Relaxed structures: Im-3m W(100) on Fm-3m Pd(100)

4 cells of W(100) on 5 of Pd(100), with [010] along [01-3]; the film is strained by −2.5% and −2.5% in the plane and +2.0% along its normal. The learned potential PET-MAD placed the film on the substrate, for up to three pairs of terminations. DFT then relaxed up to 6 Å on each side of the interface, with the rest of the substrate held and the rest of the film rigid, and the same atoms of each slab alone.

The interface (Pd30W32), relaxed in r2SCAN+rVV10:
62
Lattice="2.7557 5.5115 0 -5.5115 2.7557 0 0 0 36" pbc="T T F"
Pd -1.376 1.379 6.527
Pd -4.132 4.134 6.527
Pd -1.376 4.134 6.527
Pd 1.38 4.134 6.527
Pd -1.376 6.89 6.527
Pd -5.511 2.756 8.447
Pd -2.755 2.756 8.447
Pd 0.001 2.756 8.447
Pd -2.755 5.512 8.447
Pd 0.001 5.512 8.447
Pd -1.377 1.379 10.378
Pd -4.132 4.135 10.378
Pd -1.377 4.135 10.378
Pd 1.379 4.135 10.378
Pd -1.377 6.891 10.378
Pd -0.004 0.006 12.324
Pd -2.755 2.757 12.287
Pd 0.007 2.753 12.324
Pd -2.75 5.519 12.324
Pd -0.004 5.507 12.324
Pd -1.414 1.419 14.279
Pd -4.096 4.097 14.28
Pd -1.416 4.098 14.28
Pd 1.379 4.135 14.256
Pd -1.338 6.928 14.28
Pd -0.088 0.069 16.207
Pd 0.089 2.691 16.209
Pd -0.065 5.425 16.207
Pd -2.687 5.603 16.209
Pd -2.758 2.759 16.676
W -0.701 3.666 18.337
W -3.662 4.819 18.338
W 0.901 6.216 18.338
W -2.061 7.371 18.339
W -2.759 2.762 19.866
W -0.003 1.384 19.989
W 1.374 4.139 19.969
W -1.381 5.518 19.989
W -0.705 3.465 21.576
W -3.462 4.816 21.577
W 0.7 6.219 21.576
W -2.057 7.57 21.577
W -0.003 1.384 23.18
W -2.759 2.762 23.167
W 1.375 4.14 23.177
W -1.381 5.518 23.18
W -0.692 3.451 24.792
W -3.448 4.829 24.792
W 0.686 6.207 24.792
W -2.07 7.585 24.792
W -0.003 1.385 26.376
W -2.759 2.763 26.376
W 1.375 4.141 26.376
W -1.381 5.519 26.376
W -0.69 3.453 28.036
W -3.446 4.831 28.036
W 0.688 6.209 28.036
W -2.068 7.587 28.036
W 0.006 1.387 29.5
W -2.75 2.765 29.5
W 1.383 4.143 29.5
W -1.372 5.521 29.5

The strained slab of Im-3m W(100) alone (W32), relaxed in r2SCAN+rVV10:
32
Lattice="2.7557 5.5115 0 -5.5115 2.7557 0 0 0 25.6" pbc="T T F"
W -0.77 3.681 7.261
W -3.375 4.603 7.261
W 0.758 5.981 7.261
W -2.148 7.814 7.261
W -0.016 1.415 8.797
W -2.752 2.735 8.797
W 1.381 4.113 8.797
W -1.394 5.548 8.797
W -0.698 3.463 10.412
W -3.448 4.821 10.412
W 0.686 6.198 10.412
W -2.076 7.597 10.412
W -0.006 1.386 12.018
W -2.762 2.764 12.018
W 1.371 4.142 12.018
W -1.384 5.52 12.017
W -0.695 3.453 13.634
W -3.451 4.831 13.634
W 0.683 6.209 13.634
W -2.073 7.587 13.634
W -0.006 1.387 15.218
W -2.761 2.765 15.218
W 1.372 4.143 15.218
W -1.383 5.521 15.218
W -0.692 3.455 16.878
W -3.448 4.833 16.878
W 0.685 6.211 16.878
W -2.07 7.589 16.878
W 0.003 1.389 18.342
W -2.753 2.767 18.342
W 1.381 4.145 18.342
W -1.375 5.523 18.342
